Relaxed structures from a DFT study of these cases:
- an O dangling bond (backed by one Si) near the interface of SiO2 on Si(001)
- an O dangling bond (backed by one Si) with Cl in place of the O near the interface of SiO2 on Si(001)

They can include metastable forms and reference structures, such as a clean host or a free molecule. Learned potentials proposed many of the starting structures, and made any amorphous part.

A periodic cell (ClH5O85Si166), relaxed in r2SCAN:
257
Lattice="12.1738 0 0 0 12.1738 0 -0.3008 0.1299 29.8115" pbc="T T T"
O 0.977 8.316 -0.003
O 5.983 6.057 0.104
Si 9.371 11.241 0.11
O 3.818 1.375 0.219
Si 2.472 8.941 0.397
Si 2.267 0.911 0.54
O 10.428 10.078 0.475
Si 4.494 5.538 0.64
Si 11.739 7.666 0.631
Si 7.126 10.558 0.629
Si 5.294 1.906 0.714
Si 11.917 3.9 0.731
Si 7.471 6.607 0.672
Si 9.569 3.272 0.894
O 9.891 0.294 1.015
Si 2.332 10.97 1.681
Si 3.529 7.331 1.82
Si 6.123 0.065 1.933
Si 1.123 2.425 1.948
Si 7.214 8.58 1.932
Si 10.918 9.422 1.921
Si 8.424 4.956 2.036
Si 12.113 5.859 1.983
Si 4.83 3.726 2.078
Si 9.672 1.384 2.221
Si 5.335 8.001 3.24
Si 0.524 10.408 3.164
Si 4.181 11.549 3.151
Si 2.925 3.132 3.318
Si 1.775 6.634 3.259
Si 9.05 9.086 3.33
Si 7.815 0.681 3.438
Si 6.653 4.277 3.414
Si 10.257 5.547 3.387
Si 11.591 1.775 3.451
Si 1.134 8.542 4.544
Si 3.554 1.212 4.565
Si 6.002 6.173 4.644
Si 4.76 9.794 4.632
Si 10.885 3.672 4.696
Si 2.373 4.911 4.725
Si 8.452 10.954 4.672
Si -0.038 12.102 4.724
Si 7.214 2.475 4.792
Si 9.661 7.336 4.761
Si 1.788 0.603 6.021
Si 5.34 1.829 6.024
Si 0.529 4.301 6.05
Si 4.21 5.524 6.042
Si 11.53 7.965 6.022
Si 2.937 9.149 5.976
Si 6.603 10.363 6.014
Si 10.271 11.551 6.049
Si 9.073 3.068 6.083
Si 7.809 6.732 6.062
Si 9.678 1.224 7.401
Si 1.151 2.45 7.371
Si 4.785 3.672 7.386
Si 8.437 4.899 7.417
Si -0.065 6.131 7.395
Si 3.575 7.349 7.383
Si 7.213 8.555 7.414
Si 10.887 9.751 7.422
Si 2.366 10.96 7.385
Si 5.994 12.19 7.383
Si 7.83 0.635 8.738
Si 11.502 1.854 8.747
Si 2.964 3.075 8.744
Si 6.608 4.269 8.763
Si 10.277 5.52 8.753
Si 1.76 6.722 8.753
Si 5.396 7.936 8.773
Si 9.05 9.143 8.777
Si 0.538 10.39 8.762
Si 4.18 11.569 8.753
Si -0.067 0.05 10.122
Si 3.569 1.243 10.097
Si 7.241 2.456 10.119
Si 10.905 3.69 10.11
Si 2.38 4.896 10.118
Si 5.994 6.091 10.138
Si 9.645 7.303 10.14
Si 1.131 8.546 10.099
Si 4.793 9.763 10.124
Si 8.442 10.996 10.107
Si 1.753 0.659 11.488
Si 5.399 1.843 11.453
Si 9.071 3.101 11.472
Si 0.573 4.276 11.478
Si 4.177 5.493 11.527
Si 7.822 6.678 11.514
Si 11.485 7.926 11.464
Si 2.955 9.136 11.45
Si 6.618 10.396 11.47
Si 10.266 11.626 11.463
Si 9.69 1.299 12.832
Si -0.027 6.102 12.817
Si 7.196 8.548 12.796
Si 10.838 9.768 12.777
Si 2.34 10.961 12.777
Si 6.003 12.224 12.838
Si 1.192 2.483 12.898
Si 4.815 3.636 12.857
Si 8.455 4.865 12.923
Si 3.54 7.346 12.863
Si 8.997 9.198 14.131
Si 0.506 10.328 14.099
Si 4.148 11.551 14.142
Si 7.838 0.749 14.171
Si 11.505 1.907 14.225
Si 10.362 5.516 14.196
Si 5.382 7.979 14.176
Si 3.055 3.011 14.293
Si 6.59 4.226 14.285
Si 1.742 6.696 14.258
Si 8.375 11.067 15.449
Si -0.09 12.157 15.432
Si 5.986 6.162 15.496
Si 9.727 7.404 15.452
Si 3.598 1.102 15.637
Si 2.515 4.891 15.61
Si 1.058 8.548 15.565
Si 4.781 9.782 15.564
Si 10.936 3.723 15.651
Si 7.167 2.398 15.759
Si 7.947 6.594 16.667
Si 10.287 11.442 16.733
Si 1.785 0.103 16.824
Si 2.836 9.349 16.833
Si 6.446 10.93 16.793
Si 8.906 3.562 16.907
Si 0.698 4.33 16.945
Si 11.262 8.468 16.899
Si 5.552 1.058 17
Si 4.315 5.575 17.021
O 8.307 5.072 17.158
O 10.742 9.962 17.27
O 2.331 10.82 17.336
O 0.44 5.786 17.636
H 4.805 4.346 17.717
H 10.041 0.156 17.901
O 7.84 7.629 17.924
O 1.278 0.762 18.226
O 1.044 3.347 18.205
O 3.062 8.413 18.17
O 6.888 10.164 18.193
O 9.262 3.115 18.445
O 11.369 7.855 18.412
Si 4.135 7.29 18.669
Si 7.018 8.677 18.83
Si 11.74 6.361 18.863
O 10.405 5.481 19.019
O 5.525 8.082 18.978
Si 1.598 2.097 19.062
Si 4.628 1.371 19.197
O 3.21 2.203 19.245
Si 9.693 4.16 19.617
O 4.365 12.041 19.792
O 3.731 6.642 20.113
O 5.64 2.163 20.188
O 0.449 6.37 20.208
O 7.826 8.81 20.222
O 0.805 1.988 20.472
O 10.783 3.429 20.524
O 8.421 4.648 20.456
H 2.168 11.031 20.55
O 6.077 5.707 20.814
Si 3.489 11.419 21.031
O 10.606 0.875 21.139
O 8.012 1.458 21.056
O 8.751 11.135 21.117
Si 11.552 2.2 21.202
Si 4.706 6.361 21.385
Si 6.569 2.025 21.505
Si 7.277 4.918 21.541
Si 8.126 9.704 21.536
Si 9.123 0.436 21.639
Si 0.451 6.873 21.728
O 4.24 10.15 21.691
Cl 1.812 8.338 22.036
O 6.758 3.502 22.136
O 11.182 7.489 22.078
O 3.344 0.387 22.176
O 5.092 7.723 22.16
O 6.736 9.856 22.331
O 4.015 5.271 22.361
O 9.182 9.03 22.538
O 5.873 1.058 22.615
Si 5.252 9.274 22.579
O 11.778 2.64 22.743
O 0.784 5.604 22.659
O 7.776 5.826 22.788
Si 4.348 1.138 23.189
O 3.937 2.694 23.159
O 9.989 4.587 23.239
O 9.022 0.529 23.255
Si 10.335 8.191 23.257
Si 3.901 4.233 23.594
Si 10.999 3.495 23.876
Si 8.936 5.629 23.896
Si 1.088 5.255 24.208
O 9.669 7.038 24.184
O 11.29 9.094 24.21
O 4.981 9.417 24.181
O 2.474 4.465 24.31
O 11.286 0.222 24.458
Si 9.835 0.918 24.588
O 4.247 0.442 24.657
O 5.061 4.497 24.701
O 10.08 2.506 24.758
O -0.079 4.279 24.773
O 1.695 11.991 24.934
O 1.14 6.63 25.035
O 4.812 7.038 25.123
O 8.364 5.055 25.282
Si 5.437 8.496 25.438
O 7.064 8.483 25.589
Si 0.223 12.143 25.59
Si 3.087 12.264 25.734
Si 11.185 9.353 25.821
O 9.046 0.424 25.885
Si 4.951 5.614 25.869
O 9.592 9.424 26.08
O -0.228 10.724 26.273
Si 1.119 7.352 26.481
O 2.263 8.497 26.494
O 0.318 1.296 26.559
O 11.864 8.113 26.632
Si 8.078 9.246 26.607
O 2.914 1.377 26.714
O 3.302 10.986 26.697
Si 7.737 5.05 26.762
O 3.673 5.254 26.77
O 6.279 5.746 26.77
O 7.455 10.729 26.821
O 4.819 8.963 26.866
O 7.43 3.533 27.202
Si 3.323 9.465 27.239
Si 8.274 12.076 27.183
Si 1.564 1.909 27.448
O 1.758 3.531 27.608
O 1.38 6.189 27.599
O 7.265 1.012 27.764
Si 2.478 4.99 27.815
O 8.737 5.844 27.767
O 8.183 8.444 28.004
Si 7.28 2.49 28.415
O 9.33 11.719 28.355
Si 8.746 7.132 28.788
O 3.019 9.379 28.83
O 1.282 1.194 28.877
H -0.155 4.268 29.133
H 6.035 10.473 29.199
O 5.892 2.589 29.257
O 8.564 2.773 29.35
O 3.164 5.135 29.279
O 10.276 7.406 29.319

A periodic cell (ClH5O85Si166), relaxed in HSE06:
257
Lattice="12.1738 0 0 0 12.1738 0 -0.3008 0.1299 29.8115" pbc="T T T"
O 0.969 8.328 0.029
O 5.982 6.076 0.132
Si 9.373 11.261 0.133
O 3.819 1.372 0.26
Si 2.464 8.953 0.413
O 10.434 10.111 0.511
Si 2.267 0.918 0.569
Si 4.492 5.554 0.65
Si 5.295 1.907 0.737
Si 7.467 6.623 0.695
Si 11.729 7.682 0.654
Si 7.131 10.571 0.657
Si 11.91 3.911 0.767
Si 9.565 3.292 0.929
O 9.873 0.325 1.027
Si 2.329 10.978 1.704
Si 3.524 7.343 1.833
Si 10.915 9.437 1.946
Si 6.121 0.071 1.959
Si 1.12 2.433 1.973
Si 12.105 5.875 2.006
Si 7.211 8.594 1.955
Si 4.825 3.739 2.084
Si 8.418 4.975 2.062
Si 9.664 1.399 2.243
Si 0.524 10.415 3.185
Si 4.177 11.556 3.168
Si 2.924 3.144 3.331
Si 1.773 6.645 3.272
Si 5.328 8.012 3.253
Si 6.645 4.288 3.427
Si 10.253 5.561 3.407
Si 9.046 9.095 3.35
Si 7.81 0.689 3.46
Si 11.587 1.782 3.467
Si 3.55 1.223 4.573
Si 1.132 8.55 4.558
Si 4.755 9.803 4.646
Si 10.881 3.681 4.704
Si 2.369 4.922 4.734
Si 5.995 6.184 4.653
Si 8.448 10.962 4.688
Si -0.044 12.109 4.739
Si 7.208 2.487 4.804
Si 9.657 7.348 4.779
Si 1.785 0.613 6.027
Si 5.333 1.838 6.03
Si 4.206 5.534 6.049
Si 11.528 7.976 6.032
Si 2.933 9.158 5.987
Si 6.598 10.371 6.024
Si 9.069 3.079 6.088
Si 0.524 4.311 6.054
Si 7.802 6.741 6.069
Si 10.265 11.559 6.06
Si 9.672 1.235 7.403
Si 1.146 2.46 7.372
Si 4.779 3.681 7.387
Si 8.431 4.909 7.419
Si -0.07 6.139 7.398
Si 3.57 7.357 7.388
Si 7.207 8.564 7.418
Si 10.883 9.76 7.428
Si 2.361 10.97 7.388
Si 5.988 12.2 7.385
Si 7.824 0.645 8.735
Si 11.497 1.864 8.744
Si 2.958 3.084 8.742
Si 6.602 4.277 8.76
Si 10.272 5.528 8.751
Si 1.755 6.73 8.752
Si 5.391 7.944 8.773
Si 9.045 9.15 8.777
Si 0.533 10.401 8.762
Si 4.174 11.579 8.751
Si -0.074 0.062 10.116
Si 3.563 1.252 10.091
Si 7.234 2.465 10.113
Si 10.899 3.699 10.104
Si 2.373 4.904 10.112
Si 5.988 6.097 10.132
Si 9.638 7.31 10.135
Si 1.124 8.555 10.092
Si 4.787 9.773 10.117
Si 8.437 11.006 10.1
Si 5.392 1.853 11.443
Si 2.948 9.144 11.438
Si 1.745 0.67 11.478
Si 9.065 3.11 11.461
Si 0.567 4.283 11.468
Si 4.17 5.5 11.517
Si 7.816 6.683 11.504
Si 11.479 7.934 11.453
Si 6.612 10.406 11.458
Si 10.26 11.637 11.453
Si 5.999 0.06 12.823
Si 9.682 1.308 12.819
Si 4.806 3.644 12.845
Si -0.035 6.109 12.801
Si 3.532 7.353 12.845
Si 7.189 8.557 12.776
Si 10.832 9.777 12.759
Si 2.332 10.969 12.759
Si 1.186 2.491 12.887
Si 8.447 4.869 12.911
Si 8.989 9.21 14.105
Si 0.5 10.334 14.079
Si 4.14 11.562 14.117
Si 7.83 0.76 14.156
Si 11.498 1.914 14.209
Si 10.355 5.52 14.177
Si 1.735 6.702 14.237
Si 5.375 7.987 14.15
Si 3.047 3.02 14.28
Si 6.58 4.231 14.269
Si 9.717 7.414 15.418
Si 8.37 11.075 15.425
Si -0.097 12.161 15.41
Si 5.978 6.171 15.47
Si 1.055 8.553 15.541
Si 4.772 9.793 15.529
Si 3.59 1.106 15.613
Si 10.928 3.729 15.633
Si 2.504 4.903 15.591
Si 7.152 2.404 15.743
Si 7.939 6.608 16.634
Si 10.283 11.44 16.709
Si 1.78 0.102 16.798
Si 2.836 9.353 16.804
Si 6.437 10.937 16.757
Si 8.892 3.576 16.882
Si 0.691 4.33 16.928
Si 11.255 8.467 16.864
Si 5.537 1.054 16.98
Si 4.31 5.582 16.993
O 8.3 5.086 17.115
O 10.74 9.96 17.233
O 2.33 10.821 17.303
O 0.425 5.772 17.636
H 4.797 4.349 17.68
H 10.039 0.145 17.882
O 7.835 7.644 17.888
O 3.075 8.414 18.132
O 1.276 0.757 18.2
O 1.053 3.333 18.168
O 6.869 10.167 18.153
O 9.231 3.134 18.423
O 11.351 7.849 18.372
Si 4.14 7.293 18.643
Si 11.719 6.364 18.846
Si 7.014 8.688 18.797
Si 1.592 2.089 19.038
O 10.386 5.486 19.011
O 5.53 8.079 18.951
Si 4.615 1.351 19.189
O 3.202 2.189 19.231
Si 9.674 4.165 19.6
O 4.34 12.032 19.799
O 3.74 6.646 20.087
O 5.64 2.129 20.172
O 0.416 6.392 20.195
O 7.825 8.836 20.184
O 0.786 1.985 20.439
O 10.764 3.415 20.486
O 8.416 4.65 20.458
H 2.147 11.036 20.581
O 6.085 5.73 20.813
Si 3.473 11.424 21.05
O 10.594 0.875 21.139
O 8.002 1.451 21.08
O 8.743 11.139 21.127
Si 11.539 2.199 21.177
Si 4.702 6.366 21.367
Si 6.553 2.017 21.5
Si 7.269 4.917 21.536
Si 8.112 9.704 21.516
Si 9.119 0.435 21.653
Si 0.432 6.904 21.709
O 4.222 10.159 21.715
Cl 1.77 8.389 21.982
O 6.73 3.502 22.106
O 11.164 7.499 22.08
O 3.337 0.396 22.189
O 5.056 7.725 22.158
O 4.015 5.263 22.327
O 6.719 9.839 22.301
O 9.159 9.021 22.517
O 5.857 1.071 22.624
O 0.794 5.647 22.642
Si 5.239 9.27 22.581
O 11.769 2.658 22.71
O 7.76 5.798 22.801
Si 4.336 1.15 23.202
O 3.924 2.702 23.17
O 9.986 4.596 23.241
O 9.036 0.525 23.269
Si 10.308 8.196 23.251
Si 3.899 4.248 23.576
Si 11.005 3.505 23.856
Si 8.926 5.624 23.903
Si 1.091 5.281 24.185
O 9.639 7.043 24.172
O 11.253 9.1 24.211
O 4.997 9.412 24.184
O 2.477 4.498 24.286
O 11.295 0.239 24.477
Si 9.844 0.93 24.597
O 4.235 0.46 24.671
O 10.095 2.516 24.745
O -0.067 4.292 24.738
O 5.057 4.525 24.677
O 1.143 6.644 25.028
O 1.693 12.002 24.954
O 4.805 7.053 25.157
O 8.38 5.056 25.3
Si 5.434 8.508 25.458
O 7.056 8.504 25.625
Si 0.223 12.145 25.611
Si 11.176 9.352 25.821
Si 3.082 12.277 25.751
O 9.06 0.448 25.902
Si 4.949 5.615 25.867
O 9.591 9.417 26.107
O -0.234 10.72 26.269
Si 1.123 7.356 26.476
O 2.259 8.505 26.508
O 0.322 1.285 26.594
O 11.868 8.114 26.621
Si 8.077 9.263 26.635
O 2.911 1.383 26.736
O 3.29 10.998 26.711
Si 7.741 5.059 26.774
O 3.682 5.224 26.77
O 6.279 5.739 26.76
O 7.473 10.752 26.837
O 4.807 8.988 26.876
O 7.437 3.549 27.232
Si 8.292 12.096 27.2
Si 3.31 9.479 27.253
Si 1.565 1.911 27.474
O 1.758 3.532 27.633
O 1.393 6.187 27.582
O 7.288 1.033 27.782
Si 2.486 4.99 27.817
O 8.723 5.87 27.779
O 8.176 8.464 28.032
Si 7.287 2.505 28.442
O 9.335 11.731 28.379
Si 8.739 7.149 28.807
O 3.002 9.393 28.842
O 1.29 1.205 28.906
H -0.167 4.274 29.168
H 6.04 10.487 29.229
O 5.897 2.579 29.28
O 3.171 5.162 29.277
O 10.264 7.421 29.347
O 8.558 2.807 29.384
